Relaxed structures: I4/mcm Nb5Si3(100) on Fm-3m NaF(100)

2 cells of Nb5Si3(100) on 10 of NaF(100), with [001] along [01-2]; the film is strained by +1.3% and +0.6% in the plane and −0.4% along its normal. The learned potential PET-MAD placed the film on the substrate, for up to three pairs of terminations. DFT then relaxed up to 6 Å on each side of the interface, with the rest of the substrate held and the rest of the film rigid, and the same atoms of each slab alone.

The interface (80 F, 80 Na, 60 Nb and 36 Si atoms), relaxed in r2SCAN+rVV10:
256
Lattice="3.2144 9.6432 0 -9.6432 3.2144 0 0 0 46.08" pbc="T T F"
F -9.641 3.213 6.817
F -6.427 3.213 6.817
F -3.212 3.213 6.817
F 0.002 3.213 6.817
F -6.427 6.427 6.817
F -3.212 6.427 6.817
F 0.002 6.427 6.817
F -6.427 9.641 6.817
F -3.212 9.641 6.817
F 0.002 9.641 6.817
Na -1.607 1.605 6.853
Na -8.035 4.819 6.853
Na -4.821 4.819 6.853
Na -1.607 4.819 6.853
Na -8.035 8.033 6.853
Na -4.821 8.033 6.853
Na -1.607 8.033 6.853
Na 1.608 8.033 6.853
Na -4.821 11.248 6.853
Na -1.607 11.248 6.853
F -4.814 1.611 9.133
F -1.6 1.611 9.133
Na -9.637 3.217 9.127
Na -6.423 3.217 9.127
Na -3.209 3.217 9.127
Na 0.006 3.217 9.127
F -8.028 4.825 9.133
F -4.814 4.825 9.133
F -1.6 4.825 9.133
Na -6.423 6.432 9.127
Na -3.209 6.432 9.127
Na 0.006 6.432 9.127
F -8.028 8.04 9.133
F -4.814 8.04 9.133
F -1.6 8.04 9.133
F 1.615 8.04 9.133
Na -6.423 9.646 9.127
Na -3.209 9.646 9.127
Na 0.006 9.646 9.127
F -4.814 11.254 9.133
F 0 0 11.422
Na -4.822 1.607 11.422
Na -1.607 1.607 11.422
F -6.429 3.214 11.422
F -3.214 3.214 11.422
F 0 3.214 11.422
Na -8.036 4.822 11.422
Na -4.822 4.822 11.422
Na -1.607 4.822 11.422
Na 1.607 4.822 11.422
F -6.429 6.429 11.422
F -3.214 6.429 11.422
F 0 6.429 11.422
Na -4.822 8.036 11.422
Na -1.607 8.036 11.422
Na 1.607 8.036 11.422
F -6.429 9.643 11.422
F -3.214 9.643 11.422
F 0 9.643 11.422
Na -4.822 11.25 11.422
Na 0 0 13.695
F -4.822 1.607 13.695
F -1.607 1.607 13.695
Na -6.429 3.214 13.695
Na -3.214 3.214 13.695
Na 0 3.214 13.695
F -8.036 4.822 13.695
F -4.822 4.822 13.695
F -1.607 4.822 13.695
F 1.607 4.822 13.695
Na -6.429 6.429 13.695
Na -3.214 6.429 13.695
Na 0 6.429 13.695
F -4.822 8.036 13.695
F -1.607 8.036 13.695
F 1.607 8.036 13.695
Na -6.429 9.643 13.695
Na -3.214 9.643 13.695
Na 0 9.643 13.695
F -4.822 11.25 13.695
F 0 0 15.967
Na -4.822 1.607 15.967
Na -1.607 1.607 15.967
F -6.429 3.214 15.967
F -3.214 3.214 15.967
F 0 3.214 15.967
Na -8.036 4.822 15.967
Na -4.822 4.822 15.967
Na -1.607 4.822 15.967
Na 1.607 4.822 15.967
F -6.429 6.429 15.967
F -3.214 6.429 15.967
F 0 6.429 15.967
Na -4.822 8.036 15.967
Na -1.607 8.036 15.967
Na 1.607 8.036 15.967
F -6.429 9.643 15.967
F -3.214 9.643 15.967
F 0 9.643 15.967
Na -4.822 11.25 15.967
F -1.625 1.608 18.237
Na 0 3.209 18.248
F -8.047 4.826 18.241
F -1.607 4.822 18.246
F -4.809 8.031 18.242
F -1.589 8.035 18.238
Na -3.215 9.645 18.244
F -4.821 11.25 18.23
Na -6.428 12.855 18.244
F -4.809 1.612 18.259
Na -6.431 3.23 18.256
Na -3.216 3.22 18.262
F -4.801 4.819 18.253
F 1.588 4.824 18.252
Na -6.428 6.428 18.253
Na -3.213 6.434 18.251
Na 0.003 6.422 18.262
F 1.595 8.031 18.259
Na -6.426 9.627 18.255
Na 0.001 9.643 18.254
F -0.043 0.032 20.517
Na -4.836 1.636 20.535
Na -1.605 1.608 20.472
F -6.425 3.235 20.513
F -0.086 3.217 20.531
Na -1.606 4.821 20.496
Na 1.585 4.786 20.545
Na -4.797 4.856 20.546
F -6.427 6.428 20.497
F -3.126 6.426 20.539
Na -1.606 8.036 20.474
Na 1.623 8.006 20.535
F -6.432 9.622 20.512
F -3.171 9.61 20.517
Na -4.821 11.25 20.485
Na -8.052 4.859 20.55
Na -4.804 7.998 20.551
F 0.001 9.644 20.606
F -3.15 3.202 20.678
F -0.063 6.44 20.676
F -4.822 11.25 22.648
F -8.105 4.845 22.745
F 1.559 4.772 22.713
F -4.771 4.868 22.714
F -4.75 8.013 22.745
F 1.62 8.11 22.725
F -1.619 11.173 22.725
Na -6.427 6.428 22.844
Na -3.269 9.708 22.8
Na -6.375 12.794 22.801
Na -6.486 3.23 22.893
Na -6.372 9.627 22.891
Na 0.004 9.645 22.938
Na -3.436 3.16 23.047
Na 0.219 6.476 23.045
Na 0.173 3.151 23.625
Na -3.376 6.494 23.611
F -1.891 1.612 23.871
F -1.309 8.037 23.874
F -1.583 4.836 24.364
Si -5.301 4.714 25.596
Si -7.531 8.155 25.598
Si -9.089 3.3 25.657
Si -3.743 9.569 25.659
Nb -1.95 0.944 26.032
Nb -1.239 8.704 26.031
Nb -2.832 3.925 26.245
Nb -0.358 5.732 26.241
Nb -6.835 2.569 26.646
Nb -7.558 5.492 26.649
Nb -5.273 7.375 26.648
Nb -5.997 10.3 26.646
Si -4.294 1.696 27.172
Si -0.438 3.064 27.2
Si -2.75 6.59 27.203
Si 1.105 7.957 27.173
Nb -0.141 0.303 28.144
Nb -4.675 4.493 28.135
Nb 1.488 5.162 28.136
Nb -3.047 9.35 28.145
Si -7.226 4.019 28.823
Si -6.415 6.434 28.826
Si -5.605 8.85 28.823
Si -4.809 11.256 28.822
Nb -2.394 2.416 28.879
Nb -1.594 4.827 28.868
Nb -0.794 7.237 28.881
Nb 0.013 9.649 28.887
Nb -5.528 2.112 29.624
Nb 0.723 2.709 29.631
Nb -3.911 6.945 29.631
Nb 2.34 7.541 29.625
Si -1.22 0.685 30.522
Si -3.574 4.151 30.514
Si 0.385 5.501 30.515
Si -1.969 8.969 30.522
Nb -8.36 3.065 31.046
Nb -6.078 4.982 31.046
Nb -6.752 7.886 31.046
Nb -4.471 9.804 31.046
Nb -3.539 1.458 31.659
Nb -1.257 3.373 31.658
Nb -1.932 6.279 31.659
Nb 0.35 8.195 31.658
Si -6.037 2.292 32.21
Si -8.402 5.755 32.211
Si -4.429 7.114 32.21
Si -6.795 10.577 32.211
Nb -0.694 0.509 33.089
Nb -4.103 4.324 33.088
Nb 0.913 5.331 33.089
Nb -2.496 9.146 33.088
Si -2.398 2.418 33.85
Si -0.791 7.239 33.85
Nb -7.22 4.024 33.852
Si -1.594 4.83 33.85
Nb -6.415 6.434 33.851
Nb -5.612 8.845 33.852
Si 0.013 9.652 33.85
Nb -4.808 11.256 33.851
Nb -4.907 1.913 34.613
Nb 0.109 2.921 34.612
Nb -3.3 6.735 34.613
Nb 1.716 7.743 34.612
Si -9.196 3.341 35.504
Si -5.243 4.701 35.503
Si -7.589 8.163 35.504
Si -3.636 9.522 35.503
Nb -2.059 0.968 36.021
Nb -2.731 3.869 36.023
Nb -0.452 5.789 36.021
Nb -1.124 8.69 36.023
Nb -6.893 2.575 36.7
Nb -7.545 5.471 36.702
Nb -5.285 7.397 36.7
Nb -5.938 10.293 36.702
Si -4.378 1.738 37.145
Si -0.412 3.098 37.146
Si -2.771 6.56 37.145
Si 1.196 7.92 37.146
Nb -0.068 0.303 38.087
Nb -4.719 4.531 38.083
Nb 1.54 5.125 38.087
Nb -3.112 9.352 38.083
Nb -2.394 2.42 38.758
Nb -1.589 4.832 38.761
Nb -0.787 7.242 38.758
Nb 0.019 9.654 38.761
Si -7.213 4.024 38.99
Si -6.413 6.433 38.988
Si -5.606 8.846 38.99
Si -4.806 11.255 38.988
Nb -5.406 2.078 39.402
Nb 0.616 2.753 39.402
Nb -3.799 6.9 39.402
Nb 2.223 7.574 39.402

The strained slab of I4/mcm Nb5Si3(100) alone (60 Nb and 36 Si atoms), relaxed in r2SCAN+rVV10:
96
Lattice="3.2144 9.6432 0 -9.6432 3.2144 0 0 0 26.88" pbc="T T F"
Si -9.095 3.309 6.501
Si -5.342 4.737 6.501
Si -7.487 8.131 6.501
Si -3.734 9.559 6.501
Nb -1.921 0.919 7.178
Nb -2.87 3.914 7.178
Nb -0.314 5.741 7.178
Nb -1.263 8.736 7.179
Nb -6.845 2.559 7.524
Nb -7.592 5.487 7.524
Nb -5.237 7.381 7.524
Nb -5.985 10.308 7.524
Si -4.326 1.72 8.125
Si -0.467 3.112 8.126
Si -2.718 6.542 8.126
Si 1.14 7.934 8.125
Nb -0.134 0.322 9.049
Nb -4.659 4.509 9.049
Nb 1.473 5.144 9.049
Nb -3.052 9.331 9.049
Si -7.218 4.023 9.725
Si -6.414 6.434 9.725
Si -5.611 8.845 9.725
Si -4.807 11.256 9.725
Nb -2.397 2.416 9.823
Nb -1.593 4.827 9.823
Nb -0.789 7.238 9.823
Nb 0.014 9.649 9.822
Nb -5.521 2.118 10.555
Nb 0.728 2.713 10.555
Nb -3.914 6.939 10.555
Nb 2.335 7.535 10.555
Si -1.211 0.681 11.443
Si -3.582 4.151 11.443
Si 0.396 5.502 11.443
Si -1.975 8.972 11.443
Nb -8.359 3.065 11.969
Nb -6.077 4.982 11.97
Nb -6.751 7.886 11.969
Nb -4.47 9.804 11.97
Nb -3.538 1.457 12.582
Nb -1.256 3.373 12.582
Nb -1.931 6.279 12.582
Nb 0.351 8.195 12.582
Si -6.035 2.292 13.133
Si -8.401 5.755 13.135
Si -4.428 7.113 13.133
Si -6.794 10.576 13.135
Nb -0.693 0.509 14.013
Nb -4.102 4.324 14.012
Nb 0.915 5.331 14.013
Nb -2.495 9.145 14.012
Si -2.397 2.418 14.773
Nb -7.218 4.024 14.775
Si -1.593 4.83 14.774
Nb -6.414 6.434 14.774
Si -0.79 7.239 14.773
Nb -5.611 8.845 14.775
Si 0.014 9.651 14.774
Nb -4.807 11.256 14.774
Nb -4.906 1.913 15.536
Nb 0.11 2.921 15.535
Nb -3.299 6.735 15.536
Nb 1.718 7.743 15.535
Si -9.195 3.341 16.428
Si -5.242 4.7 16.427
Si -7.588 8.163 16.428
Si -3.635 9.522 16.427
Nb -2.058 0.967 16.945
Nb -2.73 3.869 16.946
Nb -0.451 5.789 16.945
Nb -1.123 8.69 16.946
Nb -6.891 2.575 17.623
Nb -7.544 5.471 17.625
Nb -5.284 7.396 17.623
Nb -5.937 10.293 17.625
Si -4.377 1.738 18.069
Si -0.411 3.098 18.07
Si -2.769 6.56 18.069
Si 1.197 7.92 18.07
Nb -0.066 0.303 19.01
Nb -4.718 4.531 19.007
Nb 1.541 5.125 19.01
Nb -3.111 9.352 19.007
Nb -2.393 2.42 19.682
Nb -1.587 4.832 19.685
Nb -0.786 7.242 19.682
Nb 0.02 9.654 19.685
Si -7.212 4.024 19.913
Si -6.412 6.433 19.911
Si -5.605 8.845 19.913
Si -4.805 11.255 19.911
Nb -5.405 2.078 20.326
Nb 0.617 2.753 20.326
Nb -3.798 6.899 20.326
Nb 2.224 7.574 20.326
